Relaxed structures: amorphous Si61N25H14 at 2.332 g/cm³

A learned potential made each cell by melting and quenching, and DFT then relaxed it at 0 K.

A cell of the glass, at a fixed density (H16N28Si69), relaxed in r2SCAN+rVV10:
113
Lattice="11.8657 0 0 0 11.8657 0 0 0 11.8657" pbc="T T T"
H 6.624 0.688 0.026
N 1.718 7.786 0.063
H 4.289 4.289 0.289
Si 0.028 7.851 0.325
H 9.734 11.456 0.268
N 6.377 8.07 0.448
Si 7.104 6.504 0.513
N 8.859 6.452 0.478
Si 4.678 8.164 0.585
N 11.427 9.458 0.783
H 6.749 2.898 0.885
H 1.863 5.249 0.91
H 7.104 10.543 0.927
Si 2.41 6.597 1.126
N 4.138 6.597 1.081
Si 6.807 1.454 1.288
Si 2.387 1.738 1.348
Si 10.637 2.943 1.364
Si 2.977 10.57 1.506
N 11.435 6.74 1.577
H 10.066 4.494 1.786
Si 9.859 6.117 1.822
N 3.959 9.179 1.838
N 6.69 6.102 2.173
N 3.406 0.434 2.336
Si 8.968 1.487 2.283
Si 11.766 10.023 2.377
N 1.538 10.557 2.424
Si 4.971 5.89 2.456
N 2.01 7.2 2.709
Si 0.69 2.768 2.763
Si 5.008 1.293 2.913
Si 0.362 7.158 3.104
Si 4.723 3.684 3.183
Si 3.362 8.187 3.269
Si 10.336 11.688 3.274
N 9.213 6.372 3.387
N 11.603 8.7 3.517
Si 7.501 6.74 3.62
Si 2.177 11.577 3.698
N 4.481 6.934 3.796
H 9.675 3.708 4.052
Si 0.299 0.982 4.238
Si 8.558 2.728 4.254
N 11.775 5.946 4.266
Si 0.865 4.466 4.473
Si 6.545 4.037 4.712
Si 3.182 4.169 4.808
N 7.004 5.742 4.941
Si 10.159 6.181 4.913
Si 7.306 9.107 4.867
Si 3.033 9.743 4.943
Si 9.263 10.572 5.013
Si 11.041 9.019 5.144
Si 5.219 0.627 5.211
Si 4.133 6.238 5.424
N 10.108 7.681 5.738
Si 3.414 2.092 5.946
Si 5.112 9.86 5.958
N 9.377 5.168 6.118
Si 1.164 1.593 6.286
Si 1.276 9.01 6.342
Si 8.964 1.82 6.399
Si 7.803 5.905 6.524
Si 8.576 8.062 6.553
Si 0.409 3.726 6.66
Si 6.663 1.603 6.858
Si 10.13 11.719 6.89
Si 5.994 3.819 7.012
Si 2.469 7.049 6.985
Si 9.987 3.84 7.057
Si 4.722 7.679 7.157
Si 3.87 3.43 7.817
N 6.884 5.161 7.817
H 8.834 8.742 7.847
H 7.157 10.26 7.824
Si 0.535 0.426 8.119
Si 1.966 4.864 8.056
Si 4.271 10.554 8.093
H 11.251 8.341 8.163
Si 1.82 10.297 8.207
Si 5.629 0.562 8.684
N 5.634 7.545 8.709
Si 9.565 11.34 9.133
Si 6.032 5.933 9.211
Si 7.266 10.915 9.173
Si 9.622 3.559 9.321
H 4.771 5.156 9.269
Si 10.646 1.464 9.531
Si 11.561 8.816 9.522
Si 1.998 1.49 9.593
Si 5.177 8.978 9.619
N 1.394 9.239 9.601
Si 4.235 2.072 9.719
H 8.22 3.361 9.811
H 8.69 7.136 9.758
N 10.607 10.191 9.96
Si 1.555 3.729 10.228
N 6.564 9.784 10.283
N 11.065 7.599 10.715
H 7.207 4.823 10.816
N 6.71 5.719 10.852
N 4.065 8.601 10.899
Si 11.227 3.244 10.997
Si 9.36 7.494 11.016
Si 2.409 9.084 10.976
Si 1.55 0.291 11.535
Si 3.467 3.177 11.626
N 8.871 9.033 11.657
Si 10.184 10.137 11.654
N 2.53 10.684 11.733
H 0.111 0.008 11.762
Si 7.24 9.45 11.807

A cell of the glass, at a fixed density (H15N27Si66), relaxed in r2SCAN+rVV10:
108
Lattice="11.696 0 0 0 11.696 0 0 0 11.696" pbc="T T T"
Si 2.556 9.424 0.038
H 4.464 5.188 0.161
Si 10.962 0.911 0.322
N 6.97 1.134 0.413
Si 10.951 7.382 0.424
H 2.5 1.014 0.61
N 9.373 4.103 0.605
N 7.617 6.303 0.765
Si 9.271 5.802 1.094
H 3.428 3.275 1.315
H 6.205 3.459 1.253
H 5.653 7.806 1.296
Si 10.451 10.529 1.394
Si 9.963 2.763 1.535
Si 4.266 2.08 1.573
Si 0.59 9.05 1.635
Si 6.558 6.871 1.994
H 4.659 10.748 1.986
N 5.923 2.908 2.075
Si 7.143 1.496 2.153
H 2.872 4.889 2.45
H 0.755 1.174 2.569
N 8.724 2.045 2.649
N 11.086 3.479 2.665
N 5.502 5.622 2.671
N 9.636 5.994 2.819
H 2.101 6.284 2.808
N 3.785 1.265 3.012
N 2.698 5.552 3.214
N 7.478 7.694 3.203
Si 4.749 11.518 3.235
N 4.035 8.029 3.281
N 6.398 0.503 3.418
Si 5.803 4.085 3.42
H 5.783 9.584 3.355
Si 0.358 2.272 3.472
Si 4.305 6.458 3.594
Si 9.166 7.517 3.597
Si 9.605 9.944 3.592
Si 10.491 4.774 3.698
N 1.803 3.009 4.038
Si 0.906 8.93 3.997
H 7.071 4.071 4.158
Si 6.816 8.962 4.161
Si 9.311 2.233 4.338
Si 3.222 9.022 4.338
Si 3.341 2.223 4.358
N 4.496 3.545 4.433
N 8.032 10.211 4.388
Si 1.727 4.65 4.498
N 0.215 5.418 4.499
N 3.988 10.629 4.518
N 10.964 1.74 4.694
N 9.394 3.94 4.751
Si 7.267 0.015 4.923
N 4.768 6.092 5.236
Si 0.182 7.025 5.31
Si 11.214 10.365 5.277
N 8.267 1.36 5.404
N 6.292 8.317 5.689
N 3.23 1.324 5.835
Si 4.25 4.593 5.805
Si 9.665 7.393 5.901
N 2.544 4.769 5.991
N 3.305 8.32 5.965
Si 3.53 11.301 6.04
Si 11.552 0.829 6.097
Si 4.832 7.532 6.181
H 2.209 10.749 6.43
Si 9.246 4.195 6.471
Si 1.921 7.714 6.829
Si 7.501 7.684 6.837
Si 1.886 1.698 7.005
H 4.837 4.089 7.046
Si 8.413 2.042 7.079
Si 10.077 9.392 7.091
Si 6.29 11.19 7.219
N 4.566 10.811 7.349
Si 1.831 4.051 7.438
Si 7.577 5.458 7.483
H 4.967 7.193 7.625
Si 11.251 4.72 7.696
H 6.421 4.642 7.969
Si 7.815 9.582 8.129
Si 10.325 1.146 8.159
Si 6.634 1.459 8.555
Si 3.654 10.468 8.873
Si 1.979 8.702 8.956
Si 11.228 8.779 9.045
Si 2.553 0.804 9.157
Si 10.91 6.442 9.214
Si 11.05 3.086 9.354
Si 3.308 4.141 9.381
Si 4.531 2.096 9.522
Si 8.648 5.68 9.541
Si 9.757 0.036 10.192
Si 7.313 9.117 10.439
Si 4.556 5.914 10.538
Si 7.934 1.456 10.612
Si 9.078 3.619 10.605
Si 1.325 3.646 10.661
Si 2.649 7.308 10.724
Si 7.022 6.75 10.821
Si 0.72 5.954 11.008
Si 9.691 9.448 11.022
Si 4.856 10.228 10.963
Si 1.467 1.395 11.266
Si 5.263 0.875 11.524

A cell of the glass, at a fixed density (H16N28Si68), relaxed in r2SCAN+rVV10:
112
Lattice="11.8182 0 0 0 11.8182 0 0 0 11.8182" pbc="T T T"
Si 3.739 2.075 0.009
N 9.011 10.78 0.128
Si 5.988 11.388 0.422
Si 1.914 3.619 0.647
Si 3.045 6.153 0.696
Si 7.803 7.454 0.773
Si 9.815 0.367 0.86
Si 5.625 6.193 0.977
Si 8.014 3.468 1.052
Si 7.92 9.871 1.234
Si 2.129 10.764 1.278
Si 0.265 0.376 1.658
Si 1.439 8.455 1.723
Si 5.153 1.257 1.816
H 8.761 4.579 1.753
Si 9.912 6.523 1.899
N 2.511 7.073 2.09
Si 0.492 2.843 2.475
Si 11.194 8.488 2.71
Si 6.972 2.291 2.828
Si 3.289 0.259 2.912
Si 8.769 0.866 3.002
Si 5.492 5.542 3.227
Si 11.098 4.986 3.443
Si 11.325 10.744 3.402
H 6.012 9.367 3.544
Si 8.995 10.425 3.479
Si 3.068 6.912 3.721
Si 2.322 2.254 3.753
H 8.897 6.847 3.849
N 4.782 7.057 3.838
Si 10.502 2.146 3.958
Si 3.831 4.013 4.124
N 6.864 5.197 4.226
N 10.174 3.836 4.415
N 2.747 5.348 4.442
N 0.11 6.06 4.598
Si 0.414 7.784 4.586
N 2.187 8.126 4.56
Si 5.639 8.346 4.569
Si 7.051 3.538 4.843
Si 7.908 6.388 4.851
N 9.277 9.589 5.04
Si 2.904 11.493 5.136
N 7.081 7.801 5.347
Si 1.372 5.292 5.47
Si 2.917 9.241 5.677
Si 10.904 9.982 5.658
Si 9.168 4.004 5.815
N 4.671 9.111 5.779
Si 7.356 0.069 5.867
Si 1.642 1.467 5.896
H 1.008 3.917 5.859
Si 5.059 3.045 5.986
Si 4.864 0.619 6.066
Si 11.112 1.115 6.053
N 11.768 8.505 6.135
Si 8.128 8.934 6.121
N 8.77 5.67 6.15
H 4.408 6.557 6.281
N 7.129 10.271 6.52
N 1.77 6.293 6.82
N 10.82 11.321 6.795
Si 5.458 10.191 6.883
H 2.441 8.997 7.045
Si 3.473 6.098 7.317
Si 0.484 7.367 7.382
N 8.919 8.18 7.449
Si 10.164 2.727 7.533
Si 9.299 6.475 7.562
N 10.977 6.346 7.804
Si 2.422 2.345 7.958
Si 4.13 3.922 7.996
Si 4.27 0.87 8.331
H 11.255 5.62 8.463
H 7.589 5.345 8.625
H 4.039 7.964 8.592
N 5.194 9.802 8.55
Si 10.653 11.431 8.55
H 2.587 10.037 8.729
N 3.732 7.006 8.759
N 1.126 7.99 8.847
N 8.465 5.778 8.912
H 6.506 7.553 8.859
Si 0.245 2.479 9.02
Si 9.287 8.821 9.014
N 10.72 9.793 9.134
N 9.131 0.127 9.195
N 0.005 0.723 9.208
Si 8.707 1.834 9.206
Si 3.813 10.673 9.243
H 1.803 5.435 9.275
Si 6.317 8.865 9.502
Si 6.326 1.425 9.569
Si 2.24 6.835 9.561
H 0.779 0.273 9.695
N 7.887 9.566 9.667
H 9.694 7.68 9.863
Si 0.31 9.11 9.888
Si 5.147 3.303 10.236
H 1.132 10.299 10.223
Si 8.245 11.084 10.399
N 6.795 0.164 10.743
Si 8.519 5.975 10.653
H 5.645 8.727 10.818
Si 11.703 3.62 11.135
N 2.218 7.012 11.235
Si 6.651 4.666 11.421
Si 9.593 2.387 11.459
Si 3.723 11.367 11.476
Si 10.752 5.797 11.568
Si 0.537 7.592 11.623

A cell of the glass, at a fixed density (H15N27Si66), relaxed in r2SCAN+rVV10:
108
Lattice="11.696 0 0 0 11.696 0 0 0 11.696" pbc="T T T"
Si 7.589 5.881 0.011
Si 7.161 0.083 0.327
Si 2.158 3.427 0.322
Si 5.504 6.949 0.394
Si 11.643 7.039 0.472
H 5.931 8.381 0.48
Si 2.559 10.399 0.47
N 5.744 3.07 0.631
Si 2.243 7.682 0.628
Si 8.452 9.881 0.706
Si 0.399 9.425 0.877
Si 8.511 1.871 0.958
Si 9.189 7.081 1.267
N 5.787 0.381 1.376
Si 10.713 1.273 1.43
Si 11.496 4.92 1.522
N 8.369 8.525 1.849
Si 10.324 10.695 1.768
Si 5.924 2.003 2.001
H 5.654 9.574 2.032
N 3.315 10.904 2.026
Si 3.821 7 2.206
H 1.606 1.14 2.251
Si 5.054 10.866 2.362
N 7.591 2.046 2.486
Si 1.61 3.971 2.616
H 6.514 6.529 2.667
Si 9.751 5.533 2.889
H 4.292 8.206 2.947
Si 2.206 0.072 3.094
N 8.283 4.608 3.118
N 4.913 2.343 3.358
N 9.621 10.386 3.402
Si 6.762 5.364 3.545
Si 8.628 8.927 3.53
H 1.059 10.911 3.511
Si 10.522 2.003 3.648
Si 8.399 2.978 3.662
Si 2.98 5.472 3.791
N 5.421 11.278 4.031
Si 4.881 3.982 4.098
H 9.452 7.837 4.074
Si 9.477 0.034 4.397
H 2.535 9.268 4.387
N 2.917 0.768 4.532
Si 4.622 1.053 4.515
N 7.279 9.066 4.612
Si 0.478 3.167 4.763
Si 11.074 5.398 4.853
N 7.025 5.951 5.129
Si 6.639 10.609 5.124
N 8.011 0.108 5.24
N 7.783 2.985 5.288
Si 1.333 6.574 5.558
Si 1.962 8.967 5.731
Si 1.872 1.471 5.814
Si 7.079 7.593 5.769
H 11.11 11.048 6.023
N 5.175 1.558 6.057
Si 7.584 4.571 6.099
H 10.324 8.42 6.215
Si 8.128 1.557 6.276
Si 4.986 3.314 6.42
H 9.569 1.64 6.614
Si 0.847 10.988 6.581
H 3.129 8.857 6.651
N 5.999 10.626 6.75
Si 9.679 5.272 6.798
Si 9.223 7.616 6.837
N 5.785 7.84 6.785
N 6.338 4.114 7.23
Si 5.717 0.534 7.32
Si 11.292 3.637 7.482
Si 2.935 2.946 7.594
N 7.244 1.281 7.724
Si 0.737 5.719 7.828
Si 6.046 9.156 7.76
H 9.452 11.249 7.811
N 4.733 0.467 8.707
Si 8.113 8.495 8.666
Si 6.639 4.548 8.878
H 3.004 8.013 8.933
Si 0.54 10.815 8.949
Si 2.385 4.756 9.1
Si 9.99 11.544 9.176
N 5.147 9.475 9.272
Si 7.663 1.557 9.373
Si 3.666 1.653 9.412
Si 8.266 6.313 9.488
N 9.41 1.47 9.622
Si 10.848 6.57 9.566
Si 10.765 2.652 9.665
N 7.176 3.156 9.846
Si 4.57 5.235 9.868
Si 5.378 11.086 9.88
Si 3.997 8.352 9.979
Si 11.435 8.875 10.237
N 6.875 0.22 10.291
Si 9.258 9.62 10.284
Si 1.982 0.265 10.456
N 1.552 4.434 10.636
N 4.635 6.842 10.566
Si 11.492 4.65 10.851
H 4.604 11.098 11.131
Si 4.37 3.261 11.23
Si 0.543 1.796 11.408
N 3.169 8.935 11.419
Si 7.298 3.539 11.564

A cell of the glass, at a fixed density (H15N27Si66), relaxed in r2SCAN+rVV10:
108
Lattice="11.696 0 0 0 11.696 0 0 0 11.696" pbc="T T T"
N 1.297 1.709 0.025
N 10.885 3.607 0.086
Si 9.116 3.824 0.09
H 3.198 8.544 0.093
Si 0.338 4.903 0.225
N 10.267 0.982 0.268
H 7.083 5.072 0.443
N 1.987 4.294 0.505
Si 1.752 0.235 0.756
Si 10.931 7.644 1.006
Si 8.021 8.611 0.973
N 0.677 8.737 1.107
Si 7.944 10.982 1.176
Si 4.27 1.648 1.355
N 11.473 6.02 1.466
N 3.246 0.265 1.634
Si 5.85 7.833 1.678
Si 10.643 0.422 1.846
Si 6.556 1.115 1.788
N 0.506 11.386 1.804
N 9.509 8.199 1.885
Si 7.963 2.967 2.063
Si 2.545 4.169 2.148
Si 5.053 5.639 2.119
N 9.432 10.974 2.218
N 3.542 2.782 2.462
Si 0.772 9.844 2.492
H 10.716 1.549 2.782
N 3.43 5.544 2.789
H 8.956 2.551 3.095
N 1.102 4.084 3.103
Si 0.14 5.522 3.14
Si 9.629 9.463 3.085
Si 3.432 11.198 3.166
Si 6.487 4.271 3.32
N 2.201 10.017 3.427
N 5.01 10.581 3.36
N 11.28 9.254 3.601
H 8.873 6.327 3.654
Si 5.581 8.979 3.696
Si 6.374 11.629 3.75
N 1.192 6.789 3.776
Si 3.4 2.334 4.183
H 0.299 1.823 4.298
Si 2.784 6.268 4.269
Si 7.668 9.787 4.429
N 3.383 0.634 4.498
Si 1.21 2.968 4.486
Si 7.935 5.523 4.488
Si 0.352 8.041 4.616
H 10.932 0.033 4.923
H 6.131 0.765 4.955
Si 5.282 3.382 5.141
Si 2.223 9.486 5.142
Si 4.031 8.011 5.182
Si 10.817 5.453 5.354
N 10.893 7.207 5.557
N 2.617 5.28 5.746
Si 3.599 11.49 6.042
Si 1.1 4.488 6.202
Si 11.069 0.021 6.406
Si 8.856 4.578 6.48
Si 7.032 6.18 6.47
Si 4.148 4.871 6.579
Si 7.61 10.023 6.737
H 0.17 1.213 6.81
H 5.761 0.665 6.863
Si 6.086 2.132 6.921
Si 0.514 9.759 6.952
Si 10.697 7.839 7.147
Si 8.392 7.879 7.257
Si 9.024 0.029 7.502
Si 4.079 8.377 7.49
Si 8.263 2.399 7.752
N 1.036 4.165 7.93
Si 2.82 1.022 8.073
N 11.375 6.77 8.328
Si 4.421 2.931 8.364
Si 4.088 6.277 8.424
Si 5.922 9.579 8.369
Si 2.12 9.251 8.56
Si 2.079 3.053 8.781
Si 11.561 5.098 8.814
H 10.304 4.335 8.918
H 2.783 5.932 9.065
Si 7.326 7.862 9.27
Si 9.703 10.679 9.511
H 11.198 10.771 9.639
H 11.26 1.957 9.759
Si 3.041 11.048 9.761
Si 0.07 7.244 9.933
N 1.351 8.389 9.95
Si 5.543 6.685 10.149
Si 7.829 2.439 10.196
Si 5.311 10.754 10.348
N 0.428 5.623 10.378
Si 5.383 2.981 10.526
Si 9.036 8.644 10.572
N 10.501 7.737 11.01
Si 8.847 0.445 11.072
Si 11.366 2.048 11.246
Si 2.412 2.931 11.176
N 1.974 10.784 11.181
Si 4.851 8.629 11.361
Si 1.65 9.142 11.446
N 4.013 2.285 11.453
H 8.96 5.29 11.6
Si 5.671 4.982 11.668

A cell of the glass, at a fixed density (H16N28Si68), relaxed in r2SCAN+rVV10:
112
Lattice="11.8182 0 0 0 11.8182 0 0 0 11.8182" pbc="T T T"
Si 7.348 0.586 0.034
Si 1.426 0.728 0.039
Si 1.512 10.143 0.201
Si 5.095 4.134 0.548
Si 9.147 2.033 0.702
Si 8.401 4.29 0.661
N 3.466 7.227 0.775
Si 5.185 1.123 0.896
Si 9.771 10.524 0.921
Si 7.62 7.604 1.132
Si 4.946 10.467 1.052
Si 0.881 3.649 1.275
N 6.705 4.111 1.262
Si 3.175 8.919 1.322
N 1.292 5.328 1.64
H 11.276 3.573 1.715
N 4.012 4.633 1.795
Si 2.92 5.948 1.834
Si 11.668 6.39 1.808
Si 11.768 10.154 1.96
Si 1.804 1.608 2.211
Si 9.735 5.186 2.513
Si 8.31 9.42 2.611
Si 4.175 1.648 2.997
Si 9.765 1.724 2.967
Si 6.194 10.363 3.042
Si 11.752 0.383 3.114
Si 6.725 4.155 3.056
Si 7.761 6.281 3.1
Si 0.171 8.256 3.263
Si 4.399 3.963 3.402
N 2.935 6.591 3.451
Si 2.456 8.271 3.46
H 5.477 9.383 3.936
Si 7.68 2.209 4.097
Si 5.925 0.595 4.202
Si 10.456 3.654 4.164
Si 8.538 7.828 4.635
Si 2.879 5.356 4.673
H 9.849 10.914 4.847
H 3.404 0.505 5.095
Si 0.782 4.161 5.087
H 6.167 6.654 5.063
Si 10.769 7.77 5.178
H 11.353 1.053 5.357
H 2.958 9.664 5.368
H 5.692 0.263 5.637
Si 9.007 2.971 5.932
H 7.378 10.343 5.908
N 6.168 6.549 6.074
H 9.501 1.592 6.193
H 5.931 3.694 6.18
N 3.312 6.121 6.226
Si 9.706 10.432 6.236
Si 0.065 6.006 6.263
N 1.333 11.495 6.427
Si 2.846 0.548 6.451
N 10.649 8.99 6.451
N 5.051 4.001 6.592
Si 11.713 0.558 6.712
Si 2.296 10.055 6.665
N 8.052 10.449 6.661
Si 4.897 5.701 6.802
Si 7.521 7.325 6.866
N 2.782 2.157 6.988
Si 1.297 3.059 7.107
Si 2.049 6.919 7.195
N 1.535 8.647 7.184
H 5.229 1.653 7.387
N 3.533 11.085 7.428
N 10.444 11.463 7.385
Si 4.281 2.783 7.528
N 0.109 1.961 7.717
Si 11.684 8.629 7.793
H 1.561 4.136 8.089
H 4.265 8.4 8.08
N 6.837 8.46 8.064
Si 9.028 3.62 8.238
Si 7.426 10.101 8.224
Si 11.061 6.363 8.37
N 5.185 6.056 8.469
Si 8.785 5.998 8.619
Si 5.419 7.774 8.784
N 6.178 11.15 8.769
Si 4.418 11.126 8.874
Si 10.338 10.974 9.031
N 4.002 3.448 9.105
Si 10.948 2.209 9.156
N 11.52 9.676 9.179
Si 7.061 3.082 9.337
N 8.728 10.35 9.375
Si 5.245 4.634 9.485
Si 2.175 7 9.602
Si 6.265 0.841 9.725
H 3.901 10.042 9.732
N 4.488 0.793 9.758
N 10.625 0.626 9.876
Si 0.548 5.447 10.111
Si 3.695 2.202 10.313
Si 0.507 8.714 10.441
N 5.288 7.972 10.482
N 2.017 1.915 10.611
Si 0.711 3.157 10.743
H 7.644 3.275 10.719
Si 4.087 6.82 11.032
N 4.873 5.246 11.064
Si 8.153 10.247 11.051
Si 8.77 6.306 11.156
Si 11.061 6.893 11.428
Si 10.815 0.68 11.639
Si 6.229 8.932 11.606
N 4.657 2.546 11.736
